Relaxed crystal structures

AlCr4Te8 (F-43m), relaxed in r2SCAN:
{"group": "F-43m", "cell": {"a": 11.32}, "sites": [["Al", "4a", 0, 0, 0], ["Cr", "16e", 0.3811, 0.3811, 0.3811], ["Te", "16e", 0.1344, 0.1344, 0.1344], ["Te", "16e", 0.6192, 0.6192, 0.6192]]}

AlCr4S8 (F-43m), relaxed in r2SCAN:
{"group": "F-43m", "cell": {"a": 9.875}, "sites": [["Al", "4a", 0, 0, 0], ["Cr", "16e", 0.3823, 0.3823, 0.3823], ["S", "16e", 0.1329, 0.1329, 0.1329], ["S", "16e", 0.6188, 0.6188, 0.6188]]}

GaCr4Te8 (F-43m), relaxed in r2SCAN:
{"group": "F-43m", "cell": {"a": 11.307}, "sites": [["Ga", "4a", 0, 0, 0], ["Cr", "16e", 0.3815, 0.3815, 0.3815], ["Te", "16e", 0.1351, 0.1351, 0.1351], ["Te", "16e", 0.6197, 0.6197, 0.6197]]}

GaCr4Se8 (F-43m), relaxed in r2SCAN:
{"group": "F-43m", "cell": {"a": 10.413}, "sites": [["Ga", "4a", 0, 0, 0], ["Cr", "16e", 0.3828, 0.3828, 0.3828], ["Se", "16e", 0.1344, 0.1344, 0.1344], ["Se", "16e", 0.6202, 0.6202, 0.6202]]}
